Relaxed structures from a DFT study of B on Si's site at the perfect 60° dislocation in Si (Fd-3m)

They can include metastable forms and reference structures, such as a clean host or a free molecule. Learned potentials proposed many of the starting structures, and made any amorphous part.

The defect in the dipole's cell (BSi575, charge -1), relaxed in r2SCAN:
576
Lattice="18.2425 -18.9558 -1.0481 21.6862 18.9558 0.6063 0 0 15.3992" pbc="T T T"
Si 23.83 -0.396 -0.181
Si 25.97 0.447 -0.191
Si 17.624 -2.767 -0.061
Si 19.813 -16.201 0.008
Si 22.102 -15.404 0.021
Si 22.26 -5.924 0.049
Si 15.475 -3.606 0.006
Si 22.109 -3.557 -0.033
Si 24.317 -2.734 -0.014
Si 15.471 -15.433 0.062
Si 15.632 -13.082 0.133
Si 22.271 -13.035 0.07
Si 17.837 -12.252 0.087
Si 24.545 -12.271 0.111
Si 17.888 -9.893 0.105
Si 24.593 -9.875 0.108
Si 20.099 -9.087 0.081
Si 13.49 -6.855 0.145
Si 20.049 -6.723 0.05
Si 26.844 -6.644 0.122
Si 15.632 -5.963 0.086
Si 29.099 -3.295 0.139
Si 11.299 -3.182 0.142
Si 13.516 -9.178 0.175
Si 26.85 -9.072 0.167
Si 29.096 -5.75 0.186
Si 11.315 -9.926 0.34
Si 31.538 -2.619 0.344
Si 10.893 -0.934 0.33
Si 32.216 -0.306 0.444
Si 9.128 -6.147 0.481
Si 38.789 -0.424 0.51
Si 34.494 0.409 0.514
Si 6.915 -6.795 0.602
Si 9.144 -3.862 0.586
Si 34.935 2.747 0.726
Si 4.992 -2.753 0.754
B 30.789 3.84 0.92
Si 32.962 6.717 0.878
Si 5.434 -0.416 0.968
Si 7.709 0.306 1.038
Si 1.14 0.411 0.972
Si 30.807 5.842 0.987
Si 8.398 2.617 1.133
Si 28.603 9.854 1.139
Si 29.05 0.959 1.15
Si 10.842 3.289 1.341
Si 28.89 3.257 1.276
Si 10.841 5.744 1.296
Si 26.451 6.81 1.334
Si 13.088 9.063 1.314
Si 26.402 9.128 1.306
Si 24.304 13.065 1.347
Si 17.679 5.913 1.432
Si 24.306 5.936 1.394
Si 13.095 6.636 1.359
Si 19.892 6.709 1.43
Si 19.839 9.072 1.399
Si 15.344 9.866 1.373
Si 22.051 9.876 1.375
Si 22.097 12.236 1.393
Si 15.389 12.262 1.371
Si 17.664 13.023 1.411
Si 24.457 15.417 1.416
Si 15.626 2.724 1.495
Si 22.318 2.749 1.542
Si 17.835 3.546 1.514
Si 24.469 3.582 1.476
Si 17.829 15.392 1.46
Si 20.116 16.188 1.473
Si 13.976 -0.461 1.674
Si 20.543 -0.412 1.727
Si 16.115 0.386 1.663
Si 22.719 0.407 1.734
Si 27.199 -0.264 1.756
Si 18.747 -15.4 1.946
Si 18.757 -3.569 1.88
Si 25.553 -3.485 1.942
Si 14.375 -2.813 1.926
Si 20.941 -2.76 1.869
Si 16.508 -16.236 1.967
Si 18.925 -13.04 2.001
Si 21.165 -12.239 1.996
Si 21.219 -9.87 2.006
Si 16.79 -9.1 2.035
Si 23.457 -9.078 2.022
Si 16.736 -6.748 2.011
Si 23.423 -6.696 1.985
Si 18.92 -5.93 1.967
Si 25.658 -5.874 2.022
Si 12.364 -3.914 2.045
Si 27.793 -2.585 1.997
Si 14.568 -12.265 2.064
Si 14.607 -9.93 2.093
Si 27.974 -9.919 2.111
Si 30.229 -6.614 2.135
Si 12.432 -6.197 2.121
Si 32.518 -5.871 2.243
Si 10.232 -9.175 2.3
Si 32.636 -3.482 2.278
Si 34.985 -2.755 2.345
Si 31.171 0.755 2.254
Si 10.228 -6.875 2.364
Si 35.493 -0.424 2.432
Si 5.868 -5.971 2.55
Si 8.125 -2.955 2.546
Si 37.763 0.382 2.453
Si 31.653 3.045 2.543
Si 5.939 -3.644 2.648
Si 33.899 3.616 2.65
Si 10.846 -0.902 2.776
Si 34.05 5.941 2.762
Si 2.185 -0.399 2.897
Si 4.475 0.402 2.936
Si 29.746 6.771 2.918
Si 8.568 -0.673 2.958
Si 4.948 2.74 2.994
Si 29.707 9.081 3.016
Si 7.296 3.463 3.06
Si 7.418 5.855 3.093
Si 27.571 6.035 3.236
Si 9.708 6.599 3.197
Si 11.963 9.906 3.22
Si 25.313 9.932 3.223
Si 12.15 2.623 3.322
Si 27.724 3.709 3.285
Si 14.287 5.877 3.305
Si 16.522 6.693 3.344
Si 23.197 6.726 3.316
Si 16.483 9.074 3.308
Si 23.14 9.08 3.293
Si 18.722 9.86 3.324
Si 18.773 12.229 3.334
Si 25.346 12.258 3.258
Si 21.014 13.028 3.329
Si 25.615 2.809 3.393
Si 14.398 3.494 3.384
Si 21.183 3.558 3.446
Si 21.012 5.917 3.361
Si 21.188 15.389 3.388
Si 23.432 16.218 3.37
Si 12.69 0.303 3.502
Si 18.999 2.749 3.462
Si 17.224 -0.424 3.63
Si 19.387 0.401 3.623
Si 23.932 -0.384 3.682
Si 26.097 0.495 3.682
Si 22.113 -3.551 3.814
Si 17.635 -2.768 3.795
Si 24.328 -2.733 3.836
Si 19.813 -16.198 3.859
Si 15.433 -15.433 3.89
Si 22.098 -15.397 3.871
Si 22.269 -13.031 3.92
Si 17.832 -12.255 3.934
Si 20.097 -9.086 3.929
Si 20.05 -6.72 3.896
Si 15.638 -5.96 3.941
Si 22.263 -5.92 3.896
Si 15.489 -3.605 3.851
Si 11.221 -3.004 3.855
Si 15.621 -13.08 3.968
Si 24.543 -12.266 3.958
Si 17.885 -9.894 3.953
Si 24.593 -9.873 3.956
Si 26.848 -9.071 4.015
Si 13.511 -6.878 4.048
Si 26.841 -6.645 3.969
Si 29.091 -5.752 4.03
Si 29.084 -3.299 3.977
Si 13.538 -9.189 4.052
Si 11.333 -9.916 4.193
Si 31.505 -2.614 4.181
Si 32.051 -0.271 4.193
Si 9.137 -6.105 4.316
Si 34.394 0.414 4.321
Si 6.928 -6.78 4.436
Si 9.136 -3.806 4.409
Si 38.799 -0.429 4.365
Si 34.879 2.742 4.542
Si 5.016 -2.753 4.621
Si 30.818 3.771 4.693
Si 33.005 6.731 4.727
Si 1.129 0.417 4.817
Si 30.789 6.068 4.847
Si 5.533 -0.427 4.858
Si 7.878 0.286 4.975
Si 8.43 2.623 4.994
Si 28.612 9.863 4.966
Si 26.436 6.849 5.119
Si 26.401 9.159 5.121
Si 10.857 3.297 5.2
Si 10.848 5.748 5.15
Si 24.306 5.942 5.235
Si 13.099 6.638 5.21
Si 13.089 9.064 5.165
Si 15.345 9.865 5.225
Si 22.051 9.876 5.225
Si 22.098 12.237 5.246
Si 15.391 12.259 5.223
Si 24.31 13.061 5.208
Si 15.615 2.725 5.343
Si 28.728 2.999 5.295
Si 24.482 3.589 5.307
Si 17.676 5.91 5.284
Si 19.89 6.706 5.283
Si 19.838 9.072 5.251
Si 17.666 13.019 5.262
Si 17.831 15.385 5.31
Si 24.472 15.416 5.28
Si 20.115 16.185 5.322
Si 22.328 2.758 5.375
Si 17.831 3.541 5.365
Si 13.845 -0.504 5.497
Si 16.011 0.376 5.498
Si 22.719 0.413 5.548
Si 20.555 -0.411 5.557
Si 18.764 -3.571 5.733
Si 20.946 -2.759 5.718
Si 27.254 -0.31 5.675
Si 16.482 -16.23 5.803
Si 18.731 -15.404 5.79
Si 21.16 -12.243 5.847
Si 23.417 -6.704 5.836
Si 18.93 -5.93 5.818
Si 12.292 -3.742 5.809
Si 25.544 -3.502 5.795
Si 14.378 -2.814 5.763
Si 18.918 -13.043 5.851
Si 14.586 -12.279 5.921
Si 21.214 -9.874 5.856
Si 16.797 -9.098 5.886
Si 23.453 -9.085 5.872
Si 16.746 -6.743 5.862
Si 12.386 -6.068 5.938
Si 25.652 -5.886 5.875
Si 27.791 -2.63 5.857
Si 14.626 -9.953 5.954
Si 27.975 -9.914 5.96
Si 30.229 -6.606 5.983
Si 10.24 -9.152 6.142
Si 32.516 -5.857 6.087
Si 32.634 -3.463 6.118
Si 10.221 -6.849 6.204
Si 34.983 -2.75 6.187
Si 35.452 -0.412 6.244
Si 31.371 0.664 6.223
Si 37.741 0.386 6.284
Si 5.888 -5.972 6.4
Si 8.188 -2.956 6.418
Si 29.094 0.902 6.396
Si 5.985 -3.64 6.508
Si 33.989 3.622 6.533
Si 31.8 2.951 6.601
Si 34.064 5.949 6.625
Si 2.164 -0.395 6.728
Si 4.436 0.412 6.748
Si 4.944 2.745 6.838
Si 29.712 6.839 6.806
Si 8.769 -0.731 6.915
Si 7.295 3.478 6.901
Si 7.417 5.866 6.938
Si 29.702 9.138 6.872
Si 9.707 6.606 7.045
Si 27.586 3.892 7.115
Si 27.504 6.174 7.053
Si 23.147 9.082 7.142
Si 11.963 9.912 7.069
Si 25.332 9.906 7.08
Si 25.365 12.243 7.111
Si 12.154 2.592 7.181
Si 25.571 2.799 7.248
Si 14.396 3.484 7.238
Si 14.284 5.87 7.158
Si 21.021 5.915 7.211
Si 16.519 6.69 7.196
Si 23.206 6.728 7.165
Si 16.48 9.071 7.159
Si 18.72 9.859 7.175
Si 18.77 12.227 7.186
Si 21.01 13.026 7.18
Si 21.179 15.387 7.237
Si 23.417 16.223 7.213
Si 19.008 2.749 7.308
Si 21.196 3.555 7.292
Si 17.224 -0.419 7.446
Si 12.753 0.277 7.426
Si 23.828 -0.398 7.516
Si 19.4 0.4 7.453
Si 25.967 0.449 7.503
Si 17.628 -2.762 7.638
Si 19.802 -16.2 7.709
Si 22.095 -15.405 7.721
Si 20.049 -6.723 7.75
Si 22.26 -5.924 7.748
Si 15.479 -3.599 7.706
Si 22.109 -3.558 7.665
Si 24.317 -2.735 7.685
Si 15.467 -15.434 7.765
Si 15.627 -13.082 7.833
Si 22.269 -13.036 7.77
Si 17.835 -12.253 7.787
Si 24.544 -12.271 7.811
Si 17.887 -9.893 7.805
Si 24.592 -9.875 7.808
Si 20.098 -9.087 7.781
Si 13.499 -6.836 7.844
Si 26.843 -6.645 7.821
Si 15.64 -5.952 7.786
Si 29.096 -3.297 7.839
Si 11.299 -3.182 7.842
Si 13.537 -9.155 7.873
Si 26.849 -9.072 7.866
Si 29.096 -5.751 7.885
Si 11.338 -9.886 8.04
Si 10.893 -0.934 8.03
Si 31.536 -2.621 8.051
Si 9.129 -6.148 8.18
Si 38.785 -0.421 8.211
Si 32.221 -0.309 8.151
Si 34.497 0.4 8.216
Si 6.914 -6.791 8.301
Si 9.145 -3.862 8.285
Si 34.933 2.736 8.43
Si 4.994 -2.759 8.454
Si 30.799 3.839 8.599
Si 33.022 6.765 8.578
Si 5.435 -0.42 8.667
Si 7.709 0.305 8.737
Si 1.137 0.411 8.672
Si 30.807 6.124 8.697
Si 29.05 0.924 8.846
Si 8.398 2.617 8.832
Si 28.6 9.859 8.838
Si 28.64 3.172 9.029
Si 10.842 3.289 9.041
Si 10.842 5.744 8.995
Si 26.441 6.817 9.031
Si 13.088 9.065 9.014
Si 26.399 9.134 9.004
Si 24.305 13.064 9.045
Si 17.681 5.913 9.131
Si 24.299 5.936 9.092
Si 13.095 6.637 9.059
Si 19.893 6.708 9.129
Si 19.84 9.072 9.099
Si 15.343 9.871 9.073
Si 22.053 9.875 9.074
Si 22.098 12.235 9.093
Si 15.386 12.269 9.072
Si 17.664 13.026 9.112
Si 24.458 15.416 9.115
Si 15.631 2.726 9.195
Si 22.317 2.75 9.239
Si 17.842 3.547 9.213
Si 24.467 3.583 9.171
Si 17.826 15.395 9.162
Si 20.113 16.19 9.174
Si 13.977 -0.459 9.374
Si 20.543 -0.412 9.426
Si 16.116 0.387 9.363
Si 22.72 0.407 9.433
Si 27.189 -0.285 9.452
Si 18.737 -15.401 9.65
Si 18.758 -3.569 9.58
Si 25.547 -3.493 9.643
Si 14.377 -2.81 9.626
Si 20.942 -2.76 9.568
Si 16.492 -16.234 9.68
Si 18.921 -13.041 9.702
Si 21.162 -12.24 9.696
Si 21.216 -9.872 9.706
Si 16.792 -9.101 9.736
Si 23.455 -9.08 9.722
Si 16.737 -6.747 9.711
Si 23.42 -6.699 9.685
Si 18.921 -5.93 9.667
Si 25.655 -5.88 9.723
Si 12.365 -3.911 9.746
Si 27.787 -2.6 9.701
Si 14.568 -12.266 9.768
Si 14.608 -9.929 9.795
Si 27.974 -9.919 9.81
Si 30.229 -6.613 9.836
Si 12.435 -6.193 9.822
Si 32.516 -5.864 9.948
Si 10.236 -9.17 10.006
Si 32.631 -3.472 9.991
Si 34.983 -2.753 10.049
Si 31.167 0.725 9.979
Si 10.23 -6.869 10.066
Si 35.488 -0.422 10.142
Si 8.126 -2.956 10.246
Si 37.759 0.383 10.157
Si 5.871 -5.978 10.256
Si 5.941 -3.649 10.35
Si 33.945 3.613 10.376
Si 10.847 -0.902 10.476
Si 31.741 2.948 10.496
Si 34.047 5.943 10.479
Si 2.185 -0.4 10.595
Si 4.476 0.4 10.634
Si 8.568 -0.674 10.658
Si 4.947 2.739 10.691
Si 29.72 6.82 10.675
Si 29.698 9.122 10.736
Si 7.295 3.463 10.758
Si 7.418 5.855 10.792
Si 27.551 6.051 10.938
Si 9.708 6.6 10.896
Si 11.963 9.907 10.92
Si 25.313 9.934 10.924
Si 12.152 2.623 11.021
Si 14.288 5.878 11.005
Si 16.523 6.693 11.043
Si 23.196 6.724 11.018
Si 16.483 9.075 11.006
Si 23.141 9.079 10.994
Si 18.723 9.86 11.023
Si 18.773 12.229 11.033
Si 25.346 12.259 10.957
Si 21.015 13.028 11.028
Si 25.568 2.801 11.116
Si 14.4 3.494 11.083
Si 27.654 3.728 11.065
Si 21.012 5.916 11.062
Si 21.188 15.39 11.086
Si 23.433 16.218 11.069
Si 12.69 0.303 11.202
Si 19.004 2.749 11.163
Si 21.19 3.558 11.15
Si 17.225 -0.424 11.33
Si 19.389 0.401 11.323
Si 23.931 -0.387 11.381
Si 26.098 0.492 11.383
Si 22.111 -3.553 11.515
Si 17.636 -2.768 11.495
Si 24.326 -2.736 11.538
Si 19.815 -16.198 11.558
Si 15.427 -15.433 11.616
Si 22.099 -15.397 11.569
Si 22.269 -13.031 11.618
Si 17.831 -12.256 11.635
Si 20.097 -9.087 11.629
Si 20.049 -6.721 11.597
Si 15.639 -5.96 11.642
Si 22.262 -5.921 11.597
Si 15.489 -3.604 11.551
Si 11.221 -3.004 11.556
Si 15.62 -13.08 11.675
Si 24.543 -12.267 11.657
Si 17.884 -9.894 11.655
Si 24.592 -9.873 11.655
Si 26.848 -9.072 11.715
Si 13.511 -6.878 11.749
Si 26.84 -6.646 11.67
Si 29.09 -5.754 11.731
Si 29.082 -3.302 11.684
Si 13.539 -9.189 11.754
Si 11.334 -9.916 11.898
Si 31.501 -2.605 11.904
Si 32.04 -0.253 11.948
Si 9.137 -6.104 12.019
Si 34.389 0.419 12.031
Si 9.136 -3.805 12.11
Si 38.801 -0.43 12.065
Si 6.928 -6.781 12.151
Si 5.016 -2.754 12.32
Si 34.87 2.745 12.294
Si 33.005 6.732 12.446
Si 1.13 0.416 12.515
Si 5.534 -0.427 12.557
Si 30.819 3.775 12.552
Si 30.788 6.073 12.569
Si 7.878 0.286 12.675
Si 8.431 2.623 12.692
Si 28.613 9.861 12.7
Si 10.848 5.748 12.849
Si 26.429 6.858 12.829
Si 26.397 9.166 12.826
Si 10.857 3.297 12.899
Si 24.304 5.941 12.939
Si 13.099 6.638 12.91
Si 13.089 9.064 12.865
Si 15.345 9.864 12.923
Si 22.052 9.876 12.926
Si 22.099 12.237 12.945
Si 15.392 12.257 12.922
Si 24.31 13.061 12.909
Si 15.616 2.724 13.042
Si 28.71 2.992 13.022
Si 24.478 3.588 13.042
Si 17.676 5.909 12.983
Si 19.89 6.706 12.983
Si 19.838 9.072 12.95
Si 17.666 13.019 12.961
Si 17.832 15.385 13.011
Si 24.472 15.416 12.979
Si 20.116 16.185 13.021
Si 22.325 2.757 13.09
Si 17.832 3.541 13.065
Si 13.845 -0.505 13.197
Si 16.011 0.375 13.197
Si 20.556 -0.412 13.257
Si 22.721 0.412 13.251
Si 18.763 -3.572 13.433
Si 20.945 -2.76 13.419
Si 27.252 -0.316 13.378
Si 16.496 -16.232 13.511
Si 18.741 -15.404 13.492
Si 21.161 -12.243 13.546
Si 23.416 -6.705 13.536
Si 18.928 -5.931 13.518
Si 12.292 -3.745 13.51
Si 25.541 -3.505 13.497
Si 14.378 -2.815 13.463
Si 18.92 -13.043 13.551
Si 14.582 -12.281 13.624
Si 21.215 -9.874 13.556
Si 16.794 -9.1 13.588
Si 23.453 -9.085 13.572
Si 16.745 -6.745 13.562
Si 12.385 -6.071 13.639
Si 25.65 -5.888 13.575
Si 27.786 -2.634 13.559
Si 14.623 -9.957 13.657
Si 27.975 -9.914 13.66
Si 30.229 -6.607 13.684
Si 10.238 -9.155 13.847
Si 32.518 -5.863 13.787
Si 32.638 -3.471 13.823
Si 10.22 -6.852 13.906
Si 34.985 -2.75 13.888
Si 35.454 -0.412 13.949
Si 37.744 0.385 13.984
Si 31.371 0.76 13.967
Si 5.886 -5.967 14.106
Si 8.187 -2.955 14.119
Si 29.087 0.891 14.108
Si 5.984 -3.636 14.211
Si 33.907 3.619 14.268
Si 34.064 5.94 14.343
Si 2.166 -0.395 14.427
Si 4.436 0.413 14.446
Si 4.947 2.746 14.535
Si 8.769 -0.73 14.615
Si 31.681 3.066 14.579
Si 7.296 3.478 14.599
Si 7.417 5.866 14.637
Si 29.738 6.793 14.562
Si 29.714 9.101 14.594
Si 27.511 6.175 14.75
Si 9.707 6.606 14.745
Si 23.145 9.082 14.844
Si 11.963 9.911 14.769
Si 25.33 9.907 14.786
Si 25.364 12.244 14.813
Si 12.153 2.592 14.88
Si 14.395 3.483 14.937
Si 27.618 3.898 14.862
Si 14.284 5.87 14.857
Si 21.02 5.915 14.913
Si 16.519 6.688 14.894
Si 23.205 6.728 14.869
Si 16.481 9.069 14.858
Si 18.72 9.858 14.874
Si 18.77 12.226 14.884
Si 21.01 13.025 14.879
Si 21.18 15.386 14.936
Si 23.418 16.223 14.912
Si 19.002 2.747 15.01
Si 25.6 2.801 14.974
Si 21.188 3.554 15
Si 17.222 -0.422 15.145
Si 12.753 0.277 15.125
Si 19.399 0.398 15.153
